Relaxed crystal structures

MgTaV2O6 (P1), relaxed in r2SCAN+U:
{"group": "P1", "cell": {"a": 5.107, "b": 5.133, "c": 5.53, "alpha": 62.62, "beta": 63.17, "gamma": 60.68}, "sites": [["Mg", "1a", 0, 0, 0], ["Ta", "1a", 0.7125, 0.7073, 0.8725], ["V", "1a", 0.2065, 0.2103, 0.3821], ["V", "1a", 0.5081, 0.5045, 0.4677], ["O", "1a", 0.0844, 0.8146, 0.6716], ["O", "1a", 0.316, 0.5961, 0.1635], ["O", "1a", 0.4248, 0.0813, 0.6787], ["O", "1a", 0.6027, 0.9095, 0.167], ["O", "1a", 0.8065, 0.4286, 0.6763], ["O", "1a", 0.9197, 0.3133, 0.1673]]}

AlVWO6 (P42nm), relaxed in r2SCAN+U:
{"group": "P4_2nm", "cell": {"a": 4.55, "c": 8.806}, "sites": [["W", "2a", 0, 0, 0], ["V", "2a", 0, 0, 0.33], ["Al", "2a", 0, 0, 0.6614], ["O", "4c", 0.2997, 0.2997, 0.0028], ["O", "4c", 0.3097, 0.3097, 0.3277], ["O", "4c", 0.2942, 0.2942, 0.6526]]}

CrVWO6 (P42nm), relaxed in r2SCAN:
{"group": "P4_2nm", "cell": {"a": 4.606, "c": 8.845}, "sites": [["W", "2a", 0, 0, 0], ["V", "2a", 0, 0, 0.3303], ["Cr", "2a", 0, 0, 0.6617], ["O", "4c", 0.2957, 0.2957, -0.004], ["O", "4c", 0.3036, 0.3036, 0.3342], ["O", "4c", 0.3, 0.3, 0.6555]]}

AlVWO6 (Cmmm), relaxed in r2SCAN+U:
{"group": "Cmmm", "cell": {"a": 6.428, "b": 6.464, "c": 8.784}, "sites": [["W", "2a", 0, 0, 0], ["W", "2c", 0.5, 0, 0.5], ["V", "4k", 0, 0, 0.3311], ["Al", "4l", 0, 0.5, 0.1608], ["O", "4g", 0.3031, 0, 0], ["O", "8o", 0.3079, 0, 0.3317], ["O", "4j", 0, 0.2056, 0.5], ["O", "8n", 0, 0.2039, 0.1576]]}

AlVWO6 (Pbcn), relaxed in r2SCAN+U:
{"group": "Pbcn", "cell": {"a": 4.49, "b": 16.346, "c": 4.921}, "sites": [["V", "4c", 0, 0.053, 0.25], ["W", "4c", 0, 0.3804, 0.25], ["Al", "4c", 0, 0.7222, 0.25], ["O", "8d", 0.2785, 0.1306, 0.4209], ["O", "8d", 0.2624, 0.4589, 0.3958], ["O", "8d", 0.2703, 0.7927, 0.4233]]}
